Relaxed structures from a DFT study of these cases:
- the C-Cl pair (interstitial C and Cl on Cu's site) in Cu (Fm-3m); 108-site supercell
- interstitial C in Cu (Fm-3m); 108-site supercell
- Cl on Cu's site in Cu (Fm-3m); 108-site supercell

They can include metastable forms, forms that only their symmetry keeps from distorting, and reference structures, such as a clean host or a free molecule. Many lattices were held, and may come from another functional. Learned potentials proposed many of the starting structures, and made any amorphous part.

A supercell with interstitial C and Cl in place of Cu (1 C, 1 Cl and 107 Cu atoms), relaxed in r2SCAN:
109
Lattice="0 0 10.7158 10.7158 0 0 0 10.7158 0" pbc="T T T"
Cu 5.358 1.768 0.001
Cu 3.609 3.572 0.005
Cu 7.107 3.572 0.005
Cu 5.358 5.376 0.001
Cu 0 7.181 0.005
Cu 3.599 7.171 0.003
Cu 7.117 7.171 0.003
Cu 1.804 8.93 0.001
Cu 5.358 8.93 0.004
Cu 8.912 8.93 0.001
Cu 0 10.679 0.005
Cu 3.599 10.689 0.003
Cu 7.117 10.689 0.003
Cu 0 1.691 1.802
Cu 3.589 1.772 1.796
Cu 7.127 1.772 1.796
Cu 1.881 3.572 1.802
Cu 5.358 3.572 1.803
Cu 8.835 3.572 1.802
Cu 3.589 5.372 1.796
Cu 7.127 5.372 1.796
Cu 0 5.453 1.802
Cu 1.8 7.161 1.796
Cu 5.358 7.153 1.793
Cu 8.916 7.161 1.796
Cu 0 8.93 1.803
Cu 3.582 8.93 1.793
Cu 7.134 8.93 1.793
Cu 1.8 10.698 1.796
Cu 5.358 10.706 1.793
Cu 8.916 10.698 1.796
C 0 3.572 2.02
Cu 1.805 1.767 3.615
Cu 5.358 1.77 3.572
Cu 8.911 1.767 3.615
Cu 3.6 3.572 3.6
Cu 7.115 3.572 3.6
Cu 1.805 5.377 3.615
Cu 5.358 5.374 3.572
Cu 8.911 5.377 3.615
Cu 0 7.172 3.6
Cu 3.581 7.153 3.566
Cu 7.135 7.153 3.566
Cu 1.802 8.93 3.572
Cu 5.358 8.93 3.573
Cu 8.914 8.93 3.572
Cu 0 10.687 3.6
Cu 3.581 10.707 3.566
Cu 7.135 10.707 3.566
Cu 0 3.572 3.881
Cu 5.358 7.16 5.347
Cu 3.588 8.93 5.347
Cu 7.128 8.93 5.347
Cu 5.358 10.7 5.347
Cu 0 1.713 5.417
Cu 3.598 1.763 5.35
Cu 7.118 1.763 5.35
Cu 1.859 3.572 5.417
Cu 5.358 3.572 5.351
Cu 8.857 3.572 5.417
Cu 0 5.43 5.417
Cu 3.598 5.381 5.35
Cu 7.118 5.381 5.35
Cu 1.809 7.17 5.35
Cu 8.907 7.17 5.35
Cu 0 8.93 5.351
Cu 1.809 10.689 5.35
Cu 8.907 10.689 5.35
Cu 1.824 1.748 7.119
Cu 8.892 1.748 7.119
Cu 5.358 1.76 7.132
Cu 0 3.572 7.057
Cu 3.639 3.572 7.122
Cu 7.077 3.572 7.122
Cu 1.824 5.396 7.119
Cu 5.358 5.384 7.132
Cu 8.892 5.396 7.119
Cu 0 7.211 7.122
Cu 3.592 7.164 7.131
Cu 7.124 7.164 7.131
Cu 1.812 8.93 7.132
Cu 5.358 8.93 7.129
Cu 8.904 8.93 7.132
Cu 0 10.649 7.122
Cu 3.592 10.696 7.131
Cu 7.124 10.696 7.131
Cu 0 1.621 8.819
Cu 1.951 3.572 8.819
Cu 8.765 3.572 8.819
Cu 0 5.522 8.819
Cu 3.605 1.754 8.921
Cu 7.111 1.754 8.921
Cu 5.358 3.572 8.931
Cu 3.605 5.389 8.921
Cu 7.111 5.389 8.921
Cu 1.818 7.177 8.921
Cu 5.358 7.162 8.922
Cu 8.898 7.177 8.921
Cu 0 8.93 8.931
Cu 3.59 8.93 8.922
Cu 7.126 8.93 8.922
Cu 1.818 10.683 8.921
Cu 5.358 10.697 8.922
Cu 8.898 10.683 8.921
Cl 0 3.572 9.997
Cu 1.854 1.718 10.714
Cu 8.861 1.718 10.714
Cu 1.854 5.426 10.714
Cu 8.861 5.426 10.714

A supercell with interstitial C and Cl in place of Cu (1 C, 1 Cl and 107 Cu atoms), relaxed in r2SCAN:
109
Lattice="0 0 10.7158 10.7158 0 0 0 10.7158 0" pbc="T T T"
Cu 3.661 7.233 0.017
Cu 3.615 1.748 1.799
Cu 10.709 1.678 1.793
Cu 7.124 1.762 1.795
C 0.032 3.604 1.754
Cu 5.376 3.563 1.795
Cu 8.821 3.565 1.793
Cu 7.129 5.374 1.799
Cu 5.374 7.158 1.801
Cu 8.892 7.187 1.799
Cu 3.586 8.946 1.801
Cu 7.133 8.94 1.795
Cu 10.707 8.948 1.795
Cu 1.802 10.701 1.799
Cu 5.368 10.705 1.795
Cu 8.906 10.696 1.795
Cu 1.926 3.499 1.859
Cu 3.646 5.36 1.86
Cu 10.643 5.498 1.859
Cu 1.788 7.218 1.86
Cu 1.81 1.736 3.622
Cu 5.372 1.768 3.59
Cu 8.909 1.765 3.593
Cu 3.615 3.559 3.61
Cu 7.124 3.563 3.596
Cu 1.805 5.377 3.603
Cu 5.383 5.37 3.606
Cu 8.88 5.382 3.622
Cu 3.589 7.161 3.588
Cu 7.137 7.165 3.584
Cu 10.703 7.187 3.61
Cu 5.366 8.938 3.586
Cu 8.912 8.944 3.59
Cu 1.798 8.955 3.606
Cu 3.593 10.709 3.584
Cu 7.14 10.712 3.584
Cu 10.707 10.696 3.596
Cu 10.709 3.565 3.68
Cu 3.593 1.774 5.365
Cu 7.14 1.774 5.362
Cu 10.707 1.762 5.378
Cu 1.802 3.558 5.373
Cu 5.368 3.563 5.369
Cu 8.906 3.563 5.378
Cu 3.588 5.364 5.365
Cu 7.132 5.365 5.37
Cu 10.702 5.374 5.373
Cu 1.792 7.16 5.365
Cu 5.366 7.16 5.361
Cu 8.917 7.165 5.365
Cu 3.588 8.938 5.361
Cu 7.138 8.939 5.363
Cu 10.707 8.94 5.369
Cu 1.793 10.704 5.37
Cu 5.367 10.71 5.363
Cu 8.918 10.712 5.362
Cu 1.798 1.752 7.119
Cu 5.366 1.772 7.136
Cu 8.912 1.768 7.13
Cu 3.586 3.557 7.128
Cu 7.133 3.563 7.134
Cu 10.707 3.563 7.126
Cu 1.79 5.362 7.11
Cu 5.379 5.366 7.123
Cu 8.896 5.37 7.119
Cu 3.588 7.16 7.127
Cu 7.14 7.16 7.136
Cu 10.701 7.158 7.128
Cu 5.365 8.937 7.137
Cu 8.916 8.938 7.136
Cu 1.794 8.951 7.123
Cu 3.588 10.712 7.136
Cu 7.138 10.71 7.135
Cu 10.707 10.705 7.134
Cu 3.661 5.341 8.84
Cu 1.769 7.233 8.84
Cu 10.703 1.748 8.887
Cu 3.589 1.77 8.912
Cu 7.137 1.774 8.909
Cu 1.788 3.498 8.856
Cu 5.374 3.557 8.916
Cu 8.892 3.559 8.887
Cu 7.137 5.364 8.914
Cu 10.642 5.36 8.856
Cu 5.374 7.16 8.914
Cu 8.914 7.161 8.912
Cu 3.588 8.946 8.914
Cu 7.14 8.938 8.914
Cu 10.701 8.946 8.916
Cu 1.792 10.709 8.914
Cu 5.366 10.712 8.914
Cu 8.917 10.709 8.909
Cl 1.98 5.552 10.521
Cu 10.643 3.499 10.576
Cu 8.88 1.736 10.692
Cu 1.805 1.755 10.697
Cu 5.383 1.752 10.704
Cu 3.646 3.498 10.714
Cu 7.129 3.558 10.7
Cu 5.392 5.362 10.711
Cu 8.899 5.377 10.697
Cu 7.137 7.16 10.709
Cu 10.642 7.218 10.714
Cu 1.79 8.964 10.711
Cu 5.379 8.951 10.708
Cu 8.896 8.955 10.704
Cu 3.588 10.709 10.709
Cu 7.132 10.704 10.709
Cu 10.702 10.701 10.7

A supercell with interstitial C and Cl in place of Cu (1 C, 1 Cl and 107 Cu atoms), relaxed in r2SCAN:
109
Lattice="0 0 10.7158 10.7158 0 0 0 10.7158 0" pbc="T T T"
Cu 0 1.663 1.788
Cu 3.599 1.767 1.794
Cu 7.117 1.767 1.794
C 0 3.569 1.756
Cu 1.906 3.575 1.799
Cu 5.358 3.563 1.794
Cu 8.81 3.575 1.799
Cu 3.611 5.375 1.8
Cu 7.105 5.375 1.8
Cu 5.358 7.16 1.798
Cu 3.594 8.94 1.793
Cu 7.122 8.94 1.793
Cu 0 8.988 1.846
Cu 1.811 10.698 1.795
Cu 5.358 10.712 1.792
Cu 8.905 10.698 1.795
Cu 0 5.464 1.913
Cu 1.865 7.177 1.861
Cu 8.851 7.177 1.861
Cu 0 -0.001 3.614
Cu 1.817 1.762 3.592
Cu 5.358 1.773 3.589
Cu 8.899 1.762 3.592
Cu 3.603 3.565 3.593
Cu 7.113 3.565 3.593
Cu 1.826 5.38 3.615
Cu 5.358 5.361 3.591
Cu 8.89 5.38 3.615
Cu 0 7.195 3.62
Cu 3.609 7.158 3.606
Cu 7.107 7.158 3.606
Cu 1.807 8.946 3.598
Cu 5.358 8.944 3.584
Cu 8.909 8.946 3.598
Cu 3.587 10.715 3.582
Cu 7.129 10.715 3.582
Cu 0 3.539 3.686
Cu 1.801 0.001 5.365
Cu 5.358 0.001 5.364
Cu 8.915 0.001 5.365
Cu 0 1.762 5.381
Cu 3.587 1.778 5.363
Cu 7.128 1.778 5.363
Cu 1.813 3.559 5.371
Cu 5.358 3.563 5.366
Cu 8.903 3.559 5.371
Cu 0 5.369 5.369
Cu 3.591 5.355 5.365
Cu 7.125 5.355 5.365
Cu 1.806 7.161 5.369
Cu 5.358 7.155 5.37
Cu 8.91 7.161 5.369
Cu 0 8.949 5.375
Cu 3.585 8.943 5.366
Cu 7.131 8.943 5.366
Cu 0 0.008 7.127
Cu 1.809 1.77 7.134
Cu 5.358 1.774 7.136
Cu 8.907 1.77 7.134
Cu 0 3.545 7.109
Cu 3.589 3.561 7.134
Cu 7.127 3.561 7.134
Cu 1.811 5.359 7.116
Cu 5.358 5.356 7.136
Cu 8.905 5.359 7.116
Cu 0 7.156 7.111
Cu 3.6 7.153 7.124
Cu 7.115 7.153 7.124
Cu 1.8 8.941 7.134
Cu 5.358 8.943 7.141
Cu 8.916 8.941 7.134
Cu 3.584 10.714 7.14
Cu 7.132 10.714 7.14
Cu 0 5.292 8.81
Cu 5.358 -0.001 8.919
Cu 0 1.761 8.889
Cu 3.584 1.777 8.914
Cu 7.132 1.777 8.914
Cu 1.817 3.557 8.89
Cu 5.358 3.559 8.909
Cu 8.899 3.557 8.89
Cu 3.597 5.353 8.907
Cu 7.119 5.353 8.907
Cu 1.861 7.151 8.856
Cu 5.358 7.153 8.916
Cu 8.855 7.151 8.856
Cu 3.588 8.938 8.92
Cu 7.128 8.938 8.92
Cu 0 8.982 8.863
Cu 1.8 10.714 8.917
Cu 8.916 10.714 8.917
Cu 0 3.535 10.578
Cl 0 7.02 10.592
Cu 3.598 0.012 10.711
Cu 7.118 0.012 10.711
Cu 1.817 1.763 10.696
Cu 5.358 1.771 10.706
Cu 8.899 1.763 10.696
Cu 3.618 3.547 10.697
Cu 7.098 3.547 10.697
Cu 1.892 5.306 10.699
Cu 8.824 5.306 10.699
Cu 5.358 5.364 10.705
Cu 3.596 7.155 10.714
Cu 7.12 7.155 10.714
Cu 5.358 8.94 10.709
Cu 1.848 8.985 10.711
Cu 8.868 8.985 10.711
Cu 0 10.702 10.695
